Relaxed surfaces of PISc4C2 (R-3m)

Miller indices refer to the conventional cell with roughly a = 3.6 Å, c = 38.2 Å. A slab's termination, or an adsorbate's site, needn't be the most stable one. Unless it was free, the lattice is the bulk crystal's, which may come from another functional.

A (0001) slab (4 C, 2 I, 2 P and 8 Sc atoms), relaxed in r2SCAN:
16
Lattice="3.5598 0 0 0 6.1657 0 0 0 27.6401" pbc="T T F"
I 0 6.05 7.559
Sc 1.78 0.961 9.791
Sc 0 4.174 9.881
C 0 2.069 10.736
C 1.78 5.133 10.834
Sc 0 0.003 12.242
Sc 1.78 3.077 12.193
P 1.78 1.028 13.82
P 0 4.11 13.82
Sc 0 2.052 15.398
Sc 1.78 5.144 15.447
C 1.78 3.088 16.806
C 0 6.152 16.904
Sc 1.78 1.095 17.849
Sc 0 4.046 17.759
I 0 2.171 20.081

A (0 1 -1 11) slab (10 C, 5 I, 5 P and 20 Sc atoms), relaxed in r2SCAN with the first 13 atoms held:
40
Lattice="3.5598 0 0 1.7799 17.0319 0 0 0 25.7533" pbc="T T F"
P 3.56 2.71 10.909
Sc 1.78 4.59 11.204
Sc 1.78 7.737 11.249
C 3.56 6.343 11.385
I 3.56 10.203 12.062
C 3.56 14.062 12.739
Sc 1.78 12.668 12.876
Sc 1.78 15.815 12.921
P 1.78 0.664 13.215
Sc 3.56 2.544 13.51
Sc 3.56 5.691 13.555
C 1.78 4.297 13.691
I 1.78 8.156 14.368
I 3.56 14.804 7.084
Sc 1.78 16.781 8.272
C 1.78 1.195 8.432
Sc 3.56 2.776 8.402
P 1.78 4.801 8.429
Sc 3.56 6.531 9.006
Sc 3.56 9.66 9.103
C 1.78 8.381 9.192
I 1.78 12.145 9.245
Sc 3.56 14.72 10.475
C 1.78 16.055 10.487
Sc 1.78 0.821 10.615
C 1.78 12.062 15.045
Sc 3.56 10.704 15.097
Sc 3.56 13.839 15.193
P 1.78 15.657 15.505
Sc 1.78 0.526 15.777
Sc 1.78 3.699 15.841
C 3.56 2.345 15.988
C 3.56 10.003 17.178
Sc 1.78 8.746 17.258
I 3.56 6.047 17.405
Sc 1.78 11.87 17.372
P 3.56 13.595 18.008
Sc 1.78 15.561 18.005
C 1.78 0.26 18.054
Sc 3.56 1.547 18.075

A (01-18) slab (8 C, 4 I, 4 P and 16 Sc atoms), relaxed in r2SCAN:
32
Lattice="3.5598 0 0 0 15.1623 0 0 0 23.5293" pbc="T T F"
I 1.78 5.867 7.13
Sc 0 3.221 7.648
P 1.78 13.474 7.71
C 1.78 1.991 7.968
Sc 0 11.5 7.994
Sc 0 0.121 8.07
C 1.78 9.818 8.206
Sc 0 8.467 8.304
Sc 1.78 1.634 10.139
C 0 0.295 10.406
I 0 4.322 10.359
Sc 1.78 9.914 10.439
P 0 11.834 10.496
Sc 1.78 13.68 10.507
C 0 8.115 10.568
Sc 1.78 6.83 10.871
Sc 0 15.136 12.659
Sc 0 8.287 13.022
P 1.78 10.132 13.033
C 1.78 13.851 12.961
C 1.78 6.509 13.123
Sc 0 12.053 13.09
I 1.78 2.482 13.171
Sc 0 5.17 13.39
Sc 1.78 13.5 15.225
C 0 12.149 15.323
Sc 1.78 6.683 15.459
Sc 1.78 10.467 15.535
C 0 4.814 15.562
P 0 8.493 15.82
Sc 1.78 3.584 15.882
I 0 0.938 16.399

A (11-29) slab (14 C, 7 I, 7 P and 28 Sc atoms), relaxed in r2SCAN with the first 21 atoms held:
56
Lattice="6.1657 0 0 -1.0276 13.8138 0 0 0 26.2901" pbc="T T F"
C 0 8.952 11.202
Sc 4.11 0.101 11.352
I 1.028 5.187 11.554
Sc 4.11 10.272 11.755
C 2.055 1.422 11.906
Sc 0 2.3 12.274
P 2.055 11.75 12.375
Sc 5.138 7.386 12.475
C 3.083 8.264 12.843
Sc 0 13.227 12.994
I 4.11 4.499 13.195
Sc 1.028 9.584 13.397
C 5.138 0.734 13.547
Sc 3.083 1.612 13.915
P 5.138 11.062 14.016
Sc 2.055 6.698 14.117
C 0 7.576 14.485
Sc 3.083 12.539 14.635
I 1.028 3.811 14.837
Sc 4.11 8.896 15.039
C 2.055 0.046 15.189
P 2.777 12.805 6.952
I 0.989 7.11 7.42
Sc 1.756 9.991 7.621
Sc 3.759 1.393 8.247
C -0.086 10.343 8.386
Sc 4.286 11.526 8.642
C 2.026 2.55 8.932
P 1.919 13.001 8.972
Sc 0.232 3.606 9.134
Sc 5.143 8.675 9.199
I 4.099 5.817 9.421
C 3.047 9.715 9.537
Sc 1.077 0.795 9.888
C 5.161 2.1 10.136
Sc 0.935 10.926 10.255
Sc 3.118 3.038 10.674
Sc 2.053 8.109 10.737
P 5.107 12.504 10.782
Sc 0.014 0.91 15.567
Sc 5.117 5.944 15.621
P 2.062 10.319 15.668
C 3.059 6.864 16.233
Sc 0.062 11.841 16.208
Sc 0.918 8.206 16.53
I 4.165 3.162 16.943
C 4.176 13.149 16.88
Sc 3.105 0.371 17.147
Sc 1.808 5.351 17.238
C 0.006 6.389 17.414
P 5.103 9.742 17.696
Sc 2.996 11.358 17.702
Sc 4.394 7.397 18.046
C 1.162 12.541 18.055
Sc -0.651 13.182 18.691
I 1.165 2.122 19.072
